Relaxed crystal structures

BaVO2(SeO3)F (Pbca), relaxed in r2SCAN:
{"group": "Pbca", "cell": {"a": 8.394, "b": 13.133, "c": 10.134}, "sites": [["Ba", "8c", 0.1344, 0.187, 0.2324], ["V", "8c", 0.074, 0.5961, 0.9482], ["Se", "8c", 0.1748, 0.5805, 0.544], ["O", "8c", 0.0385, 0.0152, 0.3764], ["O", "8c", 0.129, 0.6026, 0.3878], ["O", "8c", 0.1451, 0.1467, 0.559], ["O", "8c", 0.1484, 0.6694, 0.8339], ["O", "8c", 0.2365, 0.046, 0.042], ["F", "8c", 0.0938, 0.7028, 0.0914]]}

BaLa2V2O7 (I4/mmm), relaxed in r2SCAN:
{"group": "I4/mmm", "cell": {"a": 3.995, "c": 19.956}, "sites": [["Ba", "2b", 0, 0, 0.5], ["La", "4e", 0, 0, 0.3199], ["V", "4e", 0, 0, 0.0957], ["O", "2a", 0, 0, 0], ["O", "8g", 0, 0.5, 0.1038], ["O", "4e", 0, 0, 0.2021]]}

Ba3VO5 (P4/ncc), relaxed in r2SCAN:
{"group": "P4/ncc", "origin": 2, "cell": {"a": 7.286, "c": 11.918}, "sites": [["Ba", "8f", 0.9314, 0.0686, 0.25], ["Ba", "4c", 0.25, 0.25, -0.0038], ["V", "4b", 0.75, 0.25, 0], ["O", "4c", 0.25, 0.25, 0.2773], ["O", "16g", 0.9004, 0.3678, 0.0942]]}

BaSr2VO5 (I4/mcm), relaxed in r2SCAN:
{"group": "I4/mcm", "cell": {"a": 7.013, "c": 11.438}, "sites": [["Ba", "4a", 0, 0, 0.25], ["Sr", "8h", 0.1813, 0.6813, 0], ["V", "4b", 0, 0.5, 0.25], ["O", "4c", 0, 0, 0], ["O", "16l", 0.1375, 0.6375, 0.3504]]}

BaSr2TiO5 (I4/mcm), no spin, relaxed in r2SCAN:
{"group": "I4/mcm", "cell": {"a": 7.058, "c": 11.47}, "sites": [["Ba", "4a", 0, 0, 0.25], ["Sr", "8h", 0.1822, 0.6822, 0], ["Ti", "4b", 0, 0.5, 0.25], ["O", "4c", 0, 0, 0], ["O", "16l", 0.1409, 0.6409, 0.3491]]}

KSr2VO5 (I4/mcm), relaxed in r2SCAN:
{"group": "I4/mcm", "cell": {"a": 7.041, "c": 11.229}, "sites": [["K", "4a", 0, 0, 0.25], ["Sr", "8h", 0.188, 0.688, 0], ["V", "4b", 0, 0.5, 0.25], ["O", "4c", 0, 0, 0], ["O", "16l", 0.1332, 0.6332, 0.3459]]}

BaSrTiO4 (P212121), no spin, relaxed in r2SCAN:
{"group": "P2_12_12_1", "cell": {"a": 7.444, "b": 5.974, "c": 10.177}, "sites": [["Ba", "4a", 0.6743, 0.2664, 0.6714], ["Sr", "4a", 1.0041, 0.2304, 0.9546], ["Ti", "4a", 0.2154, 0.2672, 0.664], ["O", "4a", 0.9957, 0.38, 0.7061], ["O", "4a", 0.3519, 0.2568, 0.8125], ["O", "4a", 0.2478, 1.0115, 0.5682], ["O", "4a", 0.3016, 0.4846, 0.5591]]}

Sr3VO4N (P21/c), relaxed in r2SCAN:
{"group": "P2_1/c", "cell": {"a": 7.03, "b": 7.073, "c": 11.18, "beta": 90.47}, "sites": [["Sr", "4e", 0.9382, 0.0654, 0.254], ["Sr", "4e", 0.5581, 0.4417, 0.2452], ["Sr", "4e", 0.2427, 0.2259, 1.0054], ["V", "4e", 0.7553, 0.2601, 0.9993], ["N", "4e", 0.8539, 0.1091, 0.9015], ["O", "4e", 0.6621, 0.4456, 0.9132], ["O", "4e", 0.9305, 0.3421, 0.0991], ["O", "4e", 0.5882, 0.1469, 0.0934], ["O", "4e", 0.2619, 0.2449, 0.2878]]}

Ba2SrVO4N (P21/c), relaxed in r2SCAN:
{"group": "P2_1/c", "cell": {"a": 7.25, "b": 7.196, "c": 11.46, "beta": 89.84}, "sites": [["Sr", "4e", 0.9338, 0.0627, 0.2515], ["Ba", "4e", 0.5711, 0.4244, 0.2486], ["Ba", "4e", 0.241, 0.2407, -0.0001], ["V", "4e", 0.761, 0.2513, -0.001], ["N", "4e", 0.8881, 0.1218, 0.9073], ["O", "4e", 0.6279, 0.3969, 0.9089], ["O", "4e", 0.9032, 0.3766, 0.0957], ["O", "4e", 0.6255, 0.1086, 0.0907], ["O", "4e", 0.244, 0.2459, 0.254]]}

Sr2LaVO3N2 (P21/c), relaxed in r2SCAN:
{"group": "P2_1/c", "cell": {"a": 6.949, "b": 6.922, "c": 11.246, "beta": 90.21}, "sites": [["La", "4e", 0.928, 0.0661, 0.2507], ["Sr", "4e", 0.5705, 0.4249, 0.2491], ["Sr", "4e", 0.236, 0.2452, 0.0004], ["V", "4e", 0.7509, 0.2532, 0.0003], ["N", "4e", 0.8827, 0.1137, 0.9019], ["N", "4e", 0.9031, 0.3689, 0.0998], ["O", "4e", 0.6313, 0.4202, 0.9028], ["O", "4e", 0.6011, 0.1132, 0.0972], ["O", "4e", 0.2398, 0.2491, 0.2656]]}

Sr5LaV2O7N3 (P21), relaxed in r2SCAN:
{"group": "P2_1", "cell": {"a": 6.993, "b": 6.981, "c": 11.196, "beta": 90.31}, "sites": [["La", "2a", 0.9264, 0.0627, -0.0002], ["Sr", "2a", 0.5698, 0.4406, 0.9942], ["Sr", "2a", 0.9348, 0.4327, 0.5044], ["Sr", "2a", 0.5683, 0.0702, 0.5021], ["Sr", "2a", 0.2374, 0.2331, 0.7457], ["Sr", "2a", 0.2335, 0.2532, 0.2611], ["V", "2a", 0.7536, 0.2572, 0.7517], ["V", "2a", 0.7459, 0.244, 0.2483], ["N", "2a", 0.8734, 0.1004, 0.6615], ["N", "2a", 0.8621, 0.3853, 0.1494], ["N", "2a", 0.9164, 0.3735, 0.847], ["O", "2a", 0.9043, 0.1503, 0.3545], ["O", "2a", 0.6393, 0.4222, 0.652], ["O", "2a", 0.6478, 0.0622, 0.1591], ["O", "2a", 0.5963, 0.1389, 0.8564], ["O", "2a", 0.5802, 0.3711, 0.3337], ["O", "2a", 0.2381, 0.2559, 0.0287], ["O", "2a", 0.2563, 0.2527, 0.5247]]}

Sr2VO3N (P21/c), relaxed in r2SCAN:
{"group": "P2_1/n", "cell": {"a": 5.857, "b": 7.282, "c": 10.022, "beta": 94.63}, "sites": [["Sr", "4e", 0.2765, 0.3453, 0.5672], ["Sr", "4e", 0.2812, -0.0046, 0.3018], ["V", "4e", 0.237, 0.7805, 0.5826], ["O", "4e", 0.2925, 0.0124, 0.56], ["N", "4e", 0.1669, 0.6799, 0.4329], ["O", "4e", 0.4954, 0.6714, 0.6429], ["O", "4e", 0.0173, 0.7497, 0.6919]]}

Sr5LaV2O7N3 (P-1), relaxed in r2SCAN:
{"group": "P-1", "cell": {"a": 6.973, "b": 6.979, "c": 11.242, "alpha": 90.31, "beta": 90.33, "gamma": 90.98}, "sites": [["La", "2i", 0.9355, 0.0616, 0.2568], ["Sr", "2i", 0.5666, 0.4377, 0.2523], ["Sr", "2i", 0.2464, 0.2401, 0.0067], ["Sr", "2i", 0.9285, 0.4334, 0.7491], ["Sr", "2i", 0.5671, 0.0722, 0.7456], ["Sr", "2i", 0.2297, 0.2645, 0.4996], ["V", "2i", 0.7528, 0.2533, -0.0009], ["V", "2i", 0.7482, 0.2371, 0.5007], ["N", "2i", 0.8621, 0.099, 0.9074], ["N", "2i", 0.8716, 0.3803, 0.4013], ["N", "2i", 0.9051, 0.1343, 0.6019], ["O", "2i", 0.9231, 0.3579, 0.096], ["O", "2i", 0.6394, 0.4201, 0.9067], ["O", "2i", 0.5929, 0.1364, 0.0968], ["O", "2i", 0.6504, 0.0552, 0.404], ["O", "2i", 0.5832, 0.3655, 0.5929], ["O", "2i", 0.249, 0.2429, 0.2707], ["O", "2i", 0.2452, 0.2433, 0.7846]]}

Sr5LaV2O7N3 (P21), relaxed in r2SCAN:
{"group": "P2_1", "cell": {"a": 7.137, "b": 7.189, "c": 11.157, "beta": 90.41}, "sites": [["La", "2a", 0.9664, 0.0715, 0.0103], ["Sr", "2a", 0.5366, 0.44, 0.9927], ["Sr", "2a", 0.9467, 0.433, 0.508], ["Sr", "2a", 0.551, 0.0495, 0.4921], ["Sr", "2a", 0.2512, 0.2109, 0.7569], ["Sr", "2a", 0.2485, 0.277, 0.2629], ["V", "2a", 0.7582, 0.2571, 0.7476], ["V", "2a", 0.7571, 0.2356, 0.2508], ["N", "2a", 0.844, 0.1075, 0.6459], ["N", "2a", 0.8419, 0.3812, 0.1448], ["N", "2a", 0.2388, 0.2206, 0.0405], ["O", "2a", 0.9427, 0.3205, 0.8457], ["O", "2a", 0.9376, 0.1722, 0.35], ["O", "2a", 0.6745, 0.4477, 0.6654], ["O", "2a", 0.6793, 0.0397, 0.1728], ["O", "2a", 0.5892, 0.1519, 0.8416], ["O", "2a", 0.5897, 0.3455, 0.3443], ["O", "2a", 0.2656, 0.2538, 0.5396]]}
